Relaxed structures from a DFT study of B on C's site next to P on Si's site in SiC (P63mc)

They can include metastable forms and reference structures, such as a clean host or a free molecule. Learned potentials proposed many of the starting structures, and made any amorphous part.

A periodic cell (BC199PSi199, charge +1, net moment 1 μB), relaxed in r2SCAN:
400
Lattice="15.3893 0 0 -7.6947 13.3275 0 0 0 20.1545" pbc="T T T"
Si 0 0 0
Si 3.077 0 0
Si 6.155 -0.001 -0.001
Si 9.234 0 -0.001
Si 12.312 0 0
Si -1.538 2.666 0.001
Si 1.538 2.666 0.001
Si 4.615 2.666 -0.001
Si 7.694 2.666 -0.001
Si 10.773 2.666 -0.001
Si -3.077 5.332 0.001
Si 0 5.332 0.001
Si 3.077 5.331 0.001
Si 6.155 5.331 -0.001
Si 9.234 5.331 -0.001
Si -4.617 7.997 0.001
Si -1.539 7.997 0
Si 1.539 7.997 0
Si 4.617 7.997 0
Si 7.695 7.997 0
Si -6.156 10.662 0
Si -3.079 10.662 0
Si 0 10.662 0
Si 3.078 10.662 0
Si 6.156 10.662 0
C -0.001 0 1.889
C 3.077 0 1.889
C 6.155 -0.001 1.888
C 9.233 0 1.888
C 12.311 0 1.889
C -1.539 2.666 1.889
C 1.538 2.666 1.889
C 4.616 2.666 1.888
C 7.694 2.665 1.887
C 10.773 2.666 1.888
C -3.077 5.332 1.889
C 0 5.331 1.889
C 3.077 5.331 1.889
C 6.155 5.331 1.888
C 9.234 5.332 1.888
C -4.617 7.997 1.889
C -1.539 7.997 1.889
C 1.539 7.997 1.889
C 4.616 7.997 1.889
C 7.694 7.997 1.889
C -6.156 10.662 1.889
C -3.079 10.662 1.889
C 0 10.662 1.889
C 3.078 10.662 1.889
C 6.155 10.662 1.889
Si 0 1.777 2.519
Si 3.077 1.777 2.517
Si 6.154 1.777 2.514
Si 9.234 1.777 2.514
Si 12.312 1.777 2.517
Si -1.539 4.443 2.519
Si 1.538 4.443 2.518
Si 4.616 4.443 2.516
Si 7.694 4.444 2.514
Si 10.773 4.443 2.517
Si -3.078 7.109 2.519
Si 0 7.108 2.519
Si 3.077 7.108 2.518
Si 6.155 7.109 2.517
Si 9.234 7.109 2.517
Si -4.617 9.774 2.519
Si -1.539 9.774 2.518
Si 1.539 9.774 2.518
Si 4.617 9.774 2.519
Si 7.694 9.774 2.519
Si -6.157 12.439 2.519
Si -3.079 12.439 2.517
Si 0 12.439 2.516
Si 3.078 12.439 2.517
Si 6.156 12.439 2.519
C 0 1.777 4.415
C 3.077 1.777 4.414
C 6.154 1.777 4.41
C 9.235 1.777 4.41
C 12.312 1.777 4.414
C -1.539 4.443 4.415
C 1.539 4.443 4.415
C 4.616 4.443 4.413
C 7.694 4.444 4.41
C 10.773 4.443 4.413
C -3.078 7.109 4.415
C 0 7.108 4.414
C 3.077 7.108 4.414
C 6.155 7.109 4.414
C 9.233 7.109 4.414
C -4.617 9.774 4.415
C -1.539 9.774 4.414
C 1.539 9.774 4.414
C 4.616 9.774 4.415
C 7.694 9.774 4.415
C -6.157 12.439 4.415
C -3.079 12.439 4.414
C 0 12.439 4.413
C 3.078 12.439 4.414
C 6.155 12.439 4.415
Si -0.001 0 5.037
Si 3.076 0 5.035
Si 6.154 -0.001 5.03
Si 9.234 -0.001 5.03
Si 12.312 0 5.035
Si -1.539 2.666 5.036
Si 1.538 2.666 5.036
Si 4.615 2.665 5.03
Si 7.694 2.666 5.019
Si 10.774 2.665 5.03
Si -3.077 5.332 5.034
Si 0 5.332 5.036
Si 3.077 5.332 5.034
Si 6.155 5.332 5.03
Si 9.234 5.332 5.03
Si -4.616 7.997 5.036
Si -1.539 7.997 5.036
Si 1.538 7.997 5.036
Si 4.616 7.997 5.036
Si 7.694 7.997 5.035
Si -6.156 10.662 5.037
Si -3.078 10.662 5.036
Si 0 10.661 5.034
Si 3.077 10.662 5.036
Si 6.155 10.662 5.037
C -0.001 0 6.927
C 3.077 0 6.927
C 6.154 0.001 6.924
C 9.234 0.001 6.924
C 12.311 0.001 6.927
C -1.54 2.666 6.927
C 1.539 2.666 6.927
C 4.616 2.665 6.923
C 7.694 2.666 6.909
C 10.773 2.665 6.924
C -3.078 5.332 6.925
C 0 5.332 6.926
C 3.078 5.331 6.925
C 6.156 5.331 6.924
C 9.233 5.331 6.924
C -4.617 7.996 6.927
C -1.539 7.997 6.926
C 1.539 7.997 6.926
C 4.617 7.996 6.927
C 7.695 7.996 6.927
C -6.156 10.662 6.927
C -3.078 10.663 6.927
C 0 10.663 6.925
C 3.077 10.663 6.927
C 6.155 10.662 6.927
Si 7.693 0.891 7.526
Si 6.156 3.552 7.526
Si 9.232 3.553 7.527
Si 1.538 0.889 7.556
Si 4.614 0.887 7.553
Si 10.774 0.888 7.553
Si 13.851 0.889 7.556
Si 0 3.556 7.555
Si 3.077 3.555 7.553
Si 12.312 3.556 7.553
Si -1.538 6.22 7.555
Si 1.538 6.22 7.555
Si 4.615 6.218 7.552
Si 7.695 6.221 7.552
Si 10.774 6.219 7.552
Si -3.077 8.885 7.555
Si 0 8.885 7.555
Si 3.077 8.885 7.555
Si 6.155 8.885 7.555
Si 9.234 8.885 7.556
Si -4.618 11.55 7.556
Si -1.539 11.55 7.553
Si 1.537 11.551 7.552
Si 4.617 11.551 7.556
Si 7.694 11.551 7.556
C 7.693 0.935 9.439
C 6.195 3.529 9.439
C 9.192 3.53 9.439
C 3.089 3.555 9.45
C 1.538 0.889 9.453
C 4.614 0.888 9.452
C 10.774 0.89 9.452
C 13.85 0.89 9.453
C 0 3.556 9.451
C 12.3 3.556 9.45
C -1.539 6.221 9.452
C 1.541 6.22 9.452
C 4.623 6.208 9.451
C 7.695 6.22 9.452
C 10.768 6.209 9.45
C -3.077 8.885 9.451
C 0.001 8.889 9.453
C 3.078 8.886 9.452
C 6.156 8.884 9.453
C 9.234 8.884 9.453
C -4.617 11.551 9.453
C -1.533 11.561 9.45
C 1.533 11.563 9.451
C 4.617 11.552 9.453
C 7.694 11.551 9.453
P 7.694 2.666 10.04
Si -0.001 0 10.076
Si 6.142 0.005 10.085
Si 9.244 0.008 10.081
Si 12.316 -0.001 10.077
Si -1.54 2.666 10.076
Si 1.539 2.665 10.076
Si 4.612 2.653 10.086
Si 10.776 2.656 10.083
Si -3.077 5.332 10.077
Si 0.001 5.333 10.076
Si 3.079 5.331 10.077
Si 6.166 5.335 10.08
Si 9.226 5.337 10.081
Si -4.618 7.996 10.074
Si -1.538 7.998 10.076
Si 1.539 7.998 10.076
Si 4.619 7.995 10.073
Si 7.695 8.001 10.076
Si -6.157 10.662 10.076
Si -3.079 10.664 10.076
Si 0 10.665 10.078
Si 3.078 10.666 10.074
Si 6.156 10.662 10.075
Si -4.623 13.325 10.078
B 7.682 2.647 11.897
C 12.314 0.001 11.966
C 15.387 -0.001 11.966
C -1.531 2.668 11.964
C 1.528 2.666 11.964
C 4.577 2.663 11.967
C 10.807 2.669 11.967
C -3.071 5.335 11.966
C 0.002 5.334 11.965
C 3.076 5.332 11.966
C 6.147 5.336 11.964
C 9.25 5.347 11.966
C -4.612 7.999 11.964
C -1.536 7.999 11.965
C 1.539 7.998 11.965
C 4.614 7.996 11.963
C 7.696 7.996 11.966
C -3.082 10.655 11.964
C 0 10.664 11.966
C 3.077 10.659 11.963
C 6.155 10.661 11.965
C 9.232 10.66 11.966
C -4.625 13.324 11.967
C -1.558 13.302 11.966
C 1.544 13.316 11.964
Si -0.001 1.777 12.598
Si 3.056 1.775 12.6
Si 6.105 1.761 12.61
Si 9.291 1.776 12.619
Si 12.333 1.779 12.601
Si -1.533 4.445 12.598
Si 1.536 4.442 12.598
Si 4.61 4.439 12.602
Si 10.787 4.448 12.602
Si 7.711 4.495 12.624
Si -3.073 7.112 12.598
Si 0.001 7.11 12.598
Si 3.075 7.108 12.599
Si 6.156 7.12 12.603
Si 9.242 7.124 12.602
Si -4.619 9.774 12.598
Si -1.54 9.774 12.599
Si 1.538 9.774 12.599
Si 4.62 9.776 12.6
Si 7.695 9.776 12.599
Si -6.161 12.437 12.599
Si -3.092 12.428 12.601
Si -0.005 12.442 12.602
Si 3.09 12.436 12.603
Si 6.159 12.438 12.599
C -0.001 1.776 14.493
C 3.072 1.775 14.494
C 6.142 1.772 14.506
C 9.246 1.776 14.505
C 12.315 1.777 14.494
C -1.537 4.443 14.493
C 1.538 4.442 14.493
C 4.616 4.44 14.495
C 10.776 4.443 14.495
C 7.698 4.453 14.504
C -3.077 7.109 14.493
C 0 7.109 14.492
C 3.077 7.107 14.493
C 6.155 7.108 14.492
C 9.235 7.109 14.493
C -4.618 9.773 14.492
C -1.54 9.774 14.493
C 1.538 9.774 14.493
C 4.616 9.773 14.492
C 7.693 9.772 14.492
C -6.159 12.437 14.493
C -3.083 12.436 14.494
C -0.002 12.442 14.494
C 3.079 12.439 14.493
C 6.155 12.438 14.492
Si 12.312 0 15.12
Si 15.388 -0.001 15.118
Si -1.537 2.667 15.12
Si 1.536 2.665 15.119
Si 4.609 2.662 15.124
Si 7.69 2.659 15.114
Si 10.779 2.667 15.127
Si -3.074 5.332 15.119
Si 0 5.332 15.118
Si 3.075 5.33 15.118
Si 6.149 5.33 15.124
Si 9.24 5.333 15.127
Si -4.614 7.997 15.12
Si -1.538 7.997 15.118
Si 1.537 7.996 15.118
Si 4.612 7.995 15.119
Si 7.695 7.996 15.12
Si -3.079 10.66 15.119
Si -0.002 10.662 15.118
Si 3.075 10.66 15.119
Si 6.155 10.661 15.119
Si 9.233 10.661 15.119
Si -4.621 13.326 15.119
Si -1.545 13.324 15.123
Si 1.538 13.324 15.123
C -0.001 0 17.006
C 3.076 -0.001 17.006
C 9.234 -0.001 17.007
C 12.311 0 17.006
C -1.538 2.666 17.007
C 1.537 2.666 17.007
C 4.613 2.666 17.01
C 7.694 2.666 17.002
C 10.776 2.667 17.01
C -3.076 5.332 17.006
C 0 5.332 17.006
C 3.077 5.331 17.006
C 6.154 5.331 17.008
C 9.236 5.332 17.01
C -4.616 7.996 17.006
C -1.539 7.997 17.005
C 1.539 7.997 17.005
C 4.616 7.996 17.005
C 7.694 7.996 17.006
C -6.157 10.661 17.006
C -3.079 10.661 17.006
C -0.001 10.663 17.005
C 3.078 10.662 17.005
C 6.155 10.662 17.005
C -1.541 13.325 17.008
Si 1.537 0.888 17.638
Si 4.614 0.887 17.638
Si 7.693 0.887 17.637
Si 10.773 0.888 17.638
Si 13.851 0.889 17.638
Si 0 3.555 17.638
Si 3.075 3.554 17.639
Si 6.153 3.552 17.637
Si 9.234 3.553 17.638
Si 12.314 3.556 17.64
Si -1.538 6.22 17.638
Si 1.538 6.22 17.637
Si 4.614 6.219 17.639
Si 7.695 6.219 17.638
Si 10.775 6.22 17.64
Si -3.078 8.885 17.638
Si 0 8.885 17.637
Si 3.077 8.885 17.638
Si 6.155 8.885 17.637
Si 9.234 8.885 17.638
Si -4.618 11.55 17.637
Si -1.54 11.549 17.639
Si 1.538 11.549 17.638
Si 4.617 11.55 17.637
Si 7.694 11.55 17.637
C 1.538 0.889 19.532
C 4.615 0.888 19.532
C 7.694 0.888 19.531
C 10.773 0.888 19.532
C 13.85 0.889 19.532
C 0 3.555 19.532
C 3.076 3.555 19.533
C 6.155 3.554 19.531
C 9.233 3.554 19.531
C 12.312 3.555 19.533
C -1.539 6.22 19.532
C 1.539 6.22 19.531
C 4.616 6.22 19.532
C 7.694 6.22 19.531
C 10.773 6.22 19.533
C -3.078 8.885 19.532
C 0 8.885 19.531
C 3.078 8.885 19.531
C 6.155 8.885 19.531
C 9.233 8.885 19.532
C -1.54 11.55 19.532
C 1.539 11.55 19.531
C -4.618 11.55 19.532
C 4.617 11.551 19.531
C 7.694 11.55 19.532

A periodic cell (BC199PSi199), relaxed in r2SCAN:
400
Lattice="15.3893 0 0 -7.6947 13.3275 0 0 0 20.1545" pbc="T T T"
Si 0 0 -0.001
Si 3.078 0 -0.001
Si 12.311 0 -0.001
Si -1.539 2.666 -0.001
Si 1.538 2.666 -0.001
Si -3.078 5.331 -0.001
Si 0 5.331 -0.001
Si 3.077 5.331 -0.001
Si -4.617 7.997 -0.001
Si -1.539 7.997 -0.001
Si 1.539 7.997 -0.001
Si 4.616 7.997 -0.001
Si 7.694 7.997 -0.001
Si -6.156 10.662 -0.001
Si -3.078 10.662 -0.001
Si 0 10.662 -0.001
Si 3.078 10.662 -0.001
Si 6.155 10.662 -0.001
C 0 0 1.889
C 3.077 0 1.889
C 6.155 0 1.888
C 9.233 0 1.888
C 12.311 0 1.889
C -1.539 2.666 1.889
C 1.538 2.666 1.889
C 4.616 2.666 1.888
C 7.694 2.666 1.887
C 10.773 2.666 1.888
C -3.078 5.331 1.889
C 0 5.331 1.889
C 3.077 5.331 1.889
C 6.155 5.332 1.888
C 9.234 5.332 1.888
C -4.617 7.997 1.889
C -1.539 7.997 1.889
C 1.539 7.997 1.889
C 4.616 7.997 1.889
C 7.694 7.997 1.889
C -6.156 10.662 1.889
C -3.078 10.662 1.889
C 0 10.662 1.889
C 3.078 10.662 1.889
C 6.155 10.662 1.889
Si 0 1.777 2.519
Si 3.077 1.777 2.518
Si 6.155 1.777 2.515
Si 9.234 1.777 2.515
Si 12.311 1.777 2.518
Si -1.539 4.443 2.519
Si 1.538 4.443 2.519
Si 4.616 4.443 2.517
Si 7.694 4.443 2.515
Si 10.772 4.443 2.517
Si -3.078 7.108 2.518
Si 0 7.108 2.518
Si 3.077 7.108 2.519
Si 6.155 7.109 2.518
Si 9.233 7.109 2.518
Si -4.617 9.774 2.519
Si -1.539 9.774 2.519
Si 1.539 9.774 2.518
Si 4.617 9.774 2.519
Si 7.694 9.774 2.519
Si -6.156 12.439 2.519
Si -3.078 12.439 2.518
Si 0 12.439 2.517
Si 3.078 12.439 2.518
Si 6.156 12.439 2.519
C 0 1.777 4.416
C 3.077 1.777 4.415
C 6.155 1.777 4.411
C 9.234 1.777 4.411
C 12.312 1.777 4.415
C -1.539 4.443 4.415
C 1.539 4.443 4.415
C 4.617 4.443 4.414
C 7.694 4.444 4.411
C 10.772 4.443 4.414
C -3.078 7.108 4.415
C 0 7.108 4.414
C 3.078 7.108 4.415
C 6.156 7.109 4.415
C 9.233 7.109 4.415
C -4.617 9.774 4.416
C -1.539 9.774 4.415
C 1.539 9.774 4.415
C 4.617 9.774 4.416
C 7.694 9.774 4.416
C -6.156 12.439 4.416
C -3.078 12.439 4.415
C 0 12.439 4.414
C 3.078 12.439 4.415
C 6.156 12.439 4.416
Si 0 0 5.038
Si 3.077 0 5.038
Si 6.155 0 5.034
Si 9.234 0 5.034
Si 12.311 0 5.038
Si -1.539 2.666 5.038
Si 1.539 2.666 5.038
Si 4.616 2.665 5.034
Si 7.694 2.666 5.024
Si 10.773 2.665 5.034
Si -3.078 5.332 5.036
Si 0 5.331 5.037
Si 3.077 5.332 5.036
Si 6.155 5.332 5.034
Si 9.233 5.332 5.034
Si -4.617 7.997 5.038
Si -1.539 7.997 5.037
Si 1.538 7.997 5.037
Si 4.616 7.997 5.038
Si 7.694 7.997 5.038
Si -6.156 10.662 5.038
Si -3.078 10.662 5.038
Si 0 10.662 5.036
Si 3.078 10.662 5.038
Si 6.155 10.662 5.038
C 0 0 6.928
C 3.078 0 6.928
C 6.155 0.001 6.925
C 9.233 0.001 6.925
C 12.311 0.001 6.928
C -1.54 2.666 6.928
C 1.539 2.666 6.928
C 4.617 2.665 6.925
C 7.694 2.666 6.912
C 10.772 2.665 6.925
C -3.078 5.331 6.926
C 0 5.331 6.927
C 3.078 5.331 6.926
C 6.156 5.331 6.925
C 9.233 5.331 6.925
C -4.617 7.996 6.928
C -1.539 7.997 6.927
C 1.539 7.997 6.927
C 4.617 7.996 6.928
C 7.694 7.996 6.928
C -6.156 10.662 6.928
C -3.077 10.663 6.928
C 0 10.662 6.926
C 3.077 10.663 6.928
C 6.155 10.662 6.928
Si 7.694 0.892 7.536
Si 6.159 3.552 7.536
Si 9.23 3.552 7.536
Si 1.539 0.889 7.559
Si 4.616 0.888 7.558
Si 10.773 0.888 7.558
Si 13.85 0.889 7.559
Si 0 3.555 7.558
Si 3.078 3.555 7.556
Si 12.31 3.555 7.556
Si -1.539 6.22 7.558
Si 1.539 6.22 7.558
Si 4.616 6.219 7.556
Si 7.694 6.221 7.558
Si 10.773 6.219 7.556
Si -3.077 8.885 7.558
Si 0 8.885 7.558
Si 3.077 8.885 7.558
Si 6.155 8.885 7.559
Si 9.234 8.885 7.559
Si -4.617 11.551 7.559
Si -1.538 11.551 7.556
Si 1.537 11.551 7.556
Si 4.616 11.551 7.559
Si 7.694 11.551 7.559
C 7.694 0.937 9.444
C 6.198 3.53 9.444
C 9.191 3.53 9.444
C 1.539 0.889 9.454
C 4.616 0.888 9.454
C 10.773 0.888 9.454
C 13.85 0.889 9.454
C 0 3.555 9.452
C 3.089 3.555 9.451
C 12.3 3.555 9.451
C -1.54 6.219 9.453
C 1.54 6.219 9.453
C 4.622 6.209 9.451
C 7.694 6.221 9.454
C 10.767 6.209 9.451
C -3.077 8.885 9.452
C 0 8.887 9.453
C 3.077 8.885 9.452
C 6.155 8.885 9.454
C 9.234 8.885 9.454
C -4.616 11.551 9.454
C -1.533 11.56 9.451
C 1.532 11.56 9.451
C 4.616 11.551 9.454
C 7.694 11.551 9.454
Si 0 0 10.079
Si 6.146 0.005 10.091
Si 9.243 0.005 10.091
Si 1.54 2.666 10.079
Si 4.616 2.655 10.091
P 7.694 2.666 10.066
Si 10.773 2.655 10.091
Si 13.848 2.666 10.079
Si 0 5.332 10.078
Si 3.079 5.331 10.08
Si 6.164 5.337 10.091
Si 9.225 5.337 10.091
Si 12.31 5.331 10.08
Si -1.539 7.996 10.078
Si 1.538 7.996 10.078
Si 4.618 7.995 10.079
Si 7.694 8 10.081
Si 10.771 7.995 10.079
Si -6.156 10.662 10.079
Si -3.077 10.664 10.079
Si 0 10.663 10.08
Si 3.077 10.664 10.079
Si 6.155 10.662 10.079
Si -4.62 13.326 10.081
Si 4.62 13.326 10.081
B 7.694 2.666 11.912
C 0 0 11.967
C -1.532 2.666 11.966
C 1.531 2.666 11.966
C 4.585 2.664 11.969
C 10.803 2.664 11.969
C -3.076 5.332 11.967
C 0 5.332 11.966
C 3.075 5.332 11.967
C 6.141 5.359 11.969
C 9.248 5.359 11.969
C -4.613 8.003 11.966
C -1.538 7.996 11.966
C 1.538 7.996 11.966
C 4.612 8.003 11.966
C 7.694 8.001 11.968
C -6.156 10.662 11.967
C -3.082 10.655 11.966
C 0 10.66 11.967
C 3.081 10.655 11.966
C 6.156 10.662 11.967
C -4.621 13.326 11.968
C -1.556 13.302 11.969
C 1.555 13.302 11.969
C 4.62 13.326 11.968
Si 0 1.778 12.597
Si 3.064 1.778 12.598
Si 6.126 1.76 12.6
Si 9.263 1.76 12.6
Si 12.324 1.778 12.598
Si -1.538 4.443 12.597
Si 1.537 4.443 12.597
Si 4.616 4.443 12.598
Si 10.773 4.443 12.598
Si 7.694 4.477 12.6
Si -3.077 7.109 12.597
Si 0 7.108 12.597
Si 3.077 7.109 12.597
Si 6.148 7.119 12.598
Si 9.24 7.119 12.598
Si -4.617 9.773 12.597
Si -1.54 9.773 12.597
Si 1.539 9.773 12.597
Si 4.616 9.773 12.597
Si 7.694 9.775 12.598
Si -6.158 12.438 12.598
Si -3.084 12.427 12.598
Si 0 12.439 12.598
Si 3.084 12.428 12.598
Si 6.157 12.438 12.598
C 0 1.777 14.493
C 3.074 1.777 14.494
C 6.146 1.771 14.504
C 9.243 1.771 14.504
C 12.315 1.777 14.494
C -1.539 4.443 14.493
C 1.539 4.443 14.493
C 4.617 4.442 14.494
C 10.771 4.442 14.494
C 7.694 4.454 14.504
C -3.078 7.108 14.493
C 0 7.108 14.493
C 3.078 7.108 14.493
C 6.154 7.112 14.494
C 9.235 7.112 14.494
C -4.617 9.774 14.493
C -1.539 9.774 14.493
C 1.539 9.774 14.493
C 4.617 9.774 14.493
C 7.694 9.775 14.493
C -6.157 12.439 14.493
C -3.08 12.436 14.494
C 0 12.44 14.494
C 3.08 12.436 14.494
C 6.156 12.439 14.493
Si 0 0 15.116
Si 3.077 0 15.116
Si 6.153 0 15.118
Si 9.236 0 15.118
Si 12.312 0 15.116
Si -1.538 2.666 15.117
Si 1.538 2.666 15.117
Si 4.615 2.664 15.118
Si 7.694 2.666 15.102
Si 10.773 2.664 15.118
Si 0 5.331 15.116
Si 3.079 5.33 15.115
Si 6.157 5.333 15.118
Si 9.232 5.333 15.118
Si 12.31 5.33 15.115
Si -4.617 7.997 15.117
Si -1.539 7.997 15.116
Si 1.539 7.997 15.116
Si 4.616 7.997 15.117
Si 7.694 7.997 15.116
Si -6.156 10.662 15.116
Si -3.079 10.662 15.117
Si 0 10.664 15.115
Si 3.078 10.662 15.117
Si 6.155 10.662 15.116
C 0 0 17.006
C 3.077 0 17.006
C 12.312 0 17.006
C -1.539 2.666 17.006
C 1.538 2.666 17.006
C 4.614 2.666 17.008
C 7.694 2.666 17.001
C 10.775 2.667 17.008
C -3.078 5.332 17.005
C 0 5.331 17.005
C 3.077 5.332 17.005
C 6.154 5.333 17.008
C 9.235 5.333 17.008
C -4.616 7.997 17.006
C -1.539 7.997 17.005
C 1.539 7.997 17.005
C 4.616 7.997 17.006
C 7.694 7.997 17.006
C -6.156 10.662 17.006
C -3.078 10.662 17.006
C 0 10.662 17.005
C 3.078 10.662 17.006
C 6.155 10.662 17.006
C -1.54 13.325 17.008
C 1.539 13.325 17.008
Si 1.539 0.889 17.635
Si 4.617 0.889 17.635
Si 7.694 0.89 17.633
Si 10.772 0.889 17.635
Si 13.85 0.889 17.635
Si 0 3.554 17.636
Si 3.077 3.555 17.636
Si 6.156 3.554 17.633
Si 9.233 3.554 17.633
Si 12.312 3.555 17.636
Si -1.539 6.22 17.635
Si 1.539 6.22 17.635
Si 4.616 6.22 17.636
Si 7.694 6.22 17.635
Si 10.773 6.22 17.636
Si -3.078 8.885 17.636
Si 0 8.885 17.635
Si 3.078 8.885 17.636
Si 6.155 8.885 17.635
Si 9.233 8.885 17.635
Si -4.617 11.551 17.635
Si -1.539 11.55 17.636
Si 1.539 11.55 17.636
Si 4.616 11.551 17.635
Si 7.694 11.551 17.635
C 1.539 0.889 19.531
C 4.616 0.888 19.531
C 7.694 0.889 19.53
C 10.773 0.888 19.531
C 13.85 0.889 19.532
C 0 3.554 19.532
C 3.077 3.555 19.532
C 6.155 3.554 19.53
C 9.233 3.554 19.53
C 12.312 3.555 19.532
C -1.539 6.22 19.531
C 1.538 6.22 19.531
C 4.616 6.22 19.532
C 7.694 6.22 19.531
C 10.773 6.22 19.532
C -3.078 8.885 19.532
C 0 8.885 19.531
C 3.077 8.885 19.532
C 6.155 8.885 19.531
C 9.233 8.885 19.531
C -1.539 11.55 19.532
C 1.539 11.55 19.532
C -4.617 11.551 19.531
C 4.617 11.551 19.531
C 7.694 11.551 19.531
Si 6.156 0 20.152
Si 9.233 0 20.152
Si 4.616 2.666 20.152
Si 7.694 2.666 20.151
Si 10.772 2.666 20.152
Si 6.155 5.331 20.152
Si 9.234 5.331 20.152
